Relaxed crystal structures

Pd4Pt3 (C2/m), relaxed in r2SCAN:
{"group": "C2/m", "cell": {"a": 13.246, "b": 2.702, "c": 6.748, "beta": 116.73}, "sites": [["Pd", "4i", 0.0763, 0, 0.7042], ["Pd", "4i", 0.3621, 0, 0.595], ["Pt", "2a", 0, 0, 0], ["Pt", "4i", 0.221, 0, 0.1478]]}

Zr3Pd4 (R-3), relaxed in r2SCAN:
{"group": "R-3", "cell": {"a": 12.561, "c": 5.55}, "sites": [["Zr", "18f", 0.0426, 0.2164, 0.2236], ["Pd", "3a", 0, 0, 0], ["Pd", "3b", 0, 0, 0.5], ["Pd", "18f", 0.054, 0.2695, 0.7077]]}

Pd4In3 (R-3), relaxed in r2SCAN:
{"group": "R-3", "cell": {"a": 12.18, "c": 5.604}, "sites": [["Pd", "3a", 0, 0, 0], ["Pd", "3b", 0, 0, 0.5], ["Pd", "18f", 0.0487, 0.2532, 0.1911], ["In", "18f", 0.0445, 0.2236, 0.7011]]}

Pd3InC (Pm-3m), relaxed in r2SCAN:
{"group": "Pm-3m", "cell": {"a": 4.174}, "sites": [["In", "1a", 0, 0, 0], ["Pd", "3c", 0, 0.5, 0.5], ["C", "1b", 0.5, 0.5, 0.5]]}

Pd4C (Pm-3m), relaxed in r2SCAN:
{"group": "Pm-3m", "cell": {"a": 4.099}, "sites": [["Pd", "1a", 0, 0, 0], ["Pd", "3c", 0, 0.5, 0.5], ["C", "1b", 0.5, 0.5, 0.5]]}

Ni3Pd4 (C2/m), relaxed in OFR2:
{"group": "C2/m", "cell": {"a": 8.446, "b": 3.683, "c": 5.907, "beta": 97.54}, "sites": [["Ni", "2a", 0, 0, 0], ["Ni", "4i", 0.1419, 0, 0.4294], ["Pd", "4i", 0.2913, 0, 0.8495], ["Pd", "4i", 0.4261, 0, 0.2915]]}

Pd4Au3 (R-3m), relaxed in r2SCAN:
{"group": "R-3m", "cell": {"a": 2.832, "c": 48.63}, "sites": [["Au", "3a", 0, 0, 0], ["Au", "6c", 0, 0, 0.2825], ["Pd", "6c", 0, 0, 0.144], ["Pd", "6c", 0, 0, 0.4318]]}

Ti3Pd4 (I4/mmm), relaxed in r2SCAN:
{"group": "I4/mmm", "cell": {"a": 3.305, "c": 19.938}, "sites": [["Ti", "2a", 0, 0, 0], ["Ti", "4e", 0, 0, 0.1487], ["Pd", "4e", 0, 0, 0.2902], ["Pd", "4e", 0, 0, 0.4299]]}

Ti3Pd4 (Cmcm), relaxed in r2SCAN:
{"group": "Cmcm", "cell": {"a": 19.853, "b": 4.744, "c": 4.59}, "sites": [["Ti", "4c", 0, 0.1996, 0.25], ["Ti", "8g", 0.1478, 0.2224, 0.25], ["Pd", "8g", 0.0713, 0.6921, 0.25], ["Pd", "8g", 0.2108, 0.709, 0.25]]}
